Relaxed structures: MnAt2

In MnAt2, every At atom was replaced by Br or I. Each began in the structure of MnAt2, and the atoms and the lattice relaxed within its symmetry.

MnAt2 (C2/m), spin-polarized, relaxed in r2SCAN+D3(BJ):
{"group": "C2/m", "cell": {"a": 7.346, "b": 4.231, "c": 7.034, "beta": 90.19}, "sites": [["At", "4i", 0.1665, 0.5, 0.2455], ["Mn", "2a", 0, 0, 0]]}

MnAt2 (C2/m), spin-polarized, relaxed in rVV10:
{"group": "C2/m", "cell": {"a": 7.407, "b": 4.256, "c": 6.909, "beta": 90.26}, "sites": [["At", "4i", 0.1666, 0.5, 0.2511], ["Mn", "2a", 0, 0, 0]]}

MnBr2 (C2/m), spin-polarized, relaxed in r2SCAN+D3(BJ):
{"group": "C2/m", "cell": {"a": 6.645, "b": 3.836, "c": 6.253, "beta": 90.15}, "sites": [["Br", "4i", 0.1664, 0.5, 0.2418], ["Mn", "2a", 0, 0, 0]]}

MnI2 (C2/m), spin-polarized, relaxed in r2SCAN+D3(BJ):
{"group": "C2/m", "cell": {"a": 7.147, "b": 4.116, "c": 6.841, "beta": 90.14}, "sites": [["I", "4i", 0.1664, 0.5, 0.242], ["Mn", "2a", 0, 0, 0]]}

MnI2 (C2/m), spin-polarized, relaxed in rVV10:
{"group": "C2/m", "cell": {"a": 7.197, "b": 4.139, "c": 6.724, "beta": 90.24}, "sites": [["I", "4i", 0.1662, 0.5, 0.2478], ["Mn", "2a", 0, 0, 0]]}

MnI2 (C2/m), spin-polarized, relaxed in r2SCAN+rVV10:
{"group": "C2/m", "cell": {"a": 7.14, "b": 4.112, "c": 6.822, "beta": 90.14}, "sites": [["I", "4i", 0.1664, 0.5, 0.2429], ["Mn", "2a", 0, 0, 0]]}

MnI2 (C2/m), held on the lattice of MnAt2, spin-polarized, relaxed in r2SCAN+D3(BJ):
{"group": "C2/m", "cell": {"a": 7.353, "b": 4.226, "c": 7.032, "beta": 90.13}, "sites": [["I", "4i", 0.1661, 0.5, 0.2311], ["Mn", "2a", 0, 0, 0]]}

MnI2 (C2/m), held on the lattice of MnAt2, spin-polarized, relaxed in rVV10:
{"group": "C2/m", "cell": {"a": 7.41, "b": 4.257, "c": 6.909, "beta": 90.26}, "sites": [["I", "4i", 0.166, 0.5, 0.2371], ["Mn", "2a", 0, 0, 0]]}

MnI2 (C2/m), held on the lattice of MnAt2, spin-polarized, relaxed in r2SCAN+rVV10:
{"group": "C2/m", "cell": {"a": 7.339, "b": 4.223, "c": 7.008, "beta": 90.16}, "sites": [["I", "4i", 0.1662, 0.5, 0.2321], ["Mn", "2a", 0, 0, 0]]}
